Relaxed structures: Cc Cu2GeS3(010) on F-43m InAs(110)

2 cells of Cu2GeS3(010) on 3 of InAs(110), with [101] along [1-1-2]; the film is strained by +1.0% and +0.2% in the plane and −0.5% along its normal. The learned potential PET-MAD placed the film on the substrate, for up to three pairs of terminations. DFT then relaxed up to 6 Å on each side of the interface, with the rest of the substrate held and the rest of the film rigid, and the same atoms of each slab alone.

The strained slab of Cc Cu2GeS3(010) alone (32 Cu, 16 Ge and 48 S atoms), relaxed in r2SCAN+rVV10:
96
Lattice="4.3047 6.0877 0 -8.6093 6.0877 0 0 0 34.56" pbc="T T F"
S -1.245 5.059 6.874
S -3.397 11.147 6.875
S -5.497 8.123 6.95
S 0.96 8.123 6.951
Ge -3.069 4.104 7.572
Cu -7.359 7.118 7.613
Cu -0.902 7.118 7.613
Ge -5.222 10.192 7.572
Cu -0.253 4.374 8.824
Cu -2.405 10.461 8.824
S -4.521 5.089 8.89
S 1.936 5.089 8.89
Cu -4.503 7.384 8.887
Cu 1.954 7.384 8.886
S -0.195 2.075 8.979
S -2.348 8.162 8.979
Ge 0.795 1.217 10.756
Cu -3.413 4.38 10.772
Cu 3.044 4.38 10.772
S -1.243 5.094 10.779
Ge -1.358 7.305 10.756
S -5.618 8.156 10.791
S 0.839 8.156 10.79
S -3.396 11.181 10.779
S -0.235 2.078 12.643
S -2.387 8.166 12.643
Cu -0.196 4.384 12.662
S -4.485 5.104 12.658
S 1.972 5.104 12.658
Ge -4.575 7.308 12.691
Ge 1.882 7.308 12.691
Cu -2.348 10.472 12.662
Cu 0.9 1.304 14.481
Cu -3.407 4.351 14.516
Cu 3.05 4.351 14.516
S -1.266 5.11 14.531
Cu -1.253 7.392 14.481
S -5.573 8.158 14.469
S 0.884 8.158 14.469
S -3.418 11.198 14.531
S -0.18 2.058 16.339
Ge -0.267 4.263 16.309
Cu -4.499 7.426 16.334
Cu 1.958 7.426 16.334
S -2.332 8.146 16.339
Ge -2.419 10.351 16.309
S -4.539 5.123 16.356
S 1.918 5.123 16.356
Cu 0.88 1.34 18.218
Ge -3.499 4.264 18.247
Ge 2.958 4.264 18.247
S -1.311 5.122 18.199
Cu -1.272 7.428 18.218
S -5.561 8.147 18.213
S 0.896 8.147 18.213
S -3.463 11.21 18.199
Cu -0.176 4.348 20.037
S -4.497 5.114 20.025
S 1.96 5.114 20.025
Cu -2.329 10.436 20.037
S -0.19 2.067 20.087
Cu -4.483 7.395 20.071
Cu 1.974 7.395 20.071
S -2.342 8.154 20.087
Ge 0.809 1.219 21.864
Cu -3.423 4.382 21.89
Cu 3.034 4.382 21.89
S -1.256 5.102 21.895
Ge -1.343 7.307 21.864
S -5.615 8.167 21.912
S 0.842 8.167 21.912
S -3.408 11.189 21.895
S -0.238 2.068 23.756
Cu -0.189 4.383 23.778
S -4.473 5.104 23.77
S 1.984 5.104 23.77
Ge -4.589 7.313 23.804
Ge 1.868 7.313 23.804
S -2.39 8.156 23.756
Cu -2.341 10.47 23.778
Cu 0.852 1.292 25.64
Cu -1.3 7.379 25.64
S -5.588 8.166 25.574
S 0.869 8.166 25.574
Cu -3.489 4.393 25.717
Cu 2.968 4.393 25.717
S -1.287 5.082 25.671
S -3.439 11.169 25.671
Cu -4.128 7.123 26.916
Cu 2.329 7.123 26.916
Ge 0.146 4.124 27.014
Ge -2.006 10.211 27.014
S -0.109 2.058 27.6
S -2.261 8.145 27.6
S -4.485 5.058 27.693
S 1.972 5.058 27.693
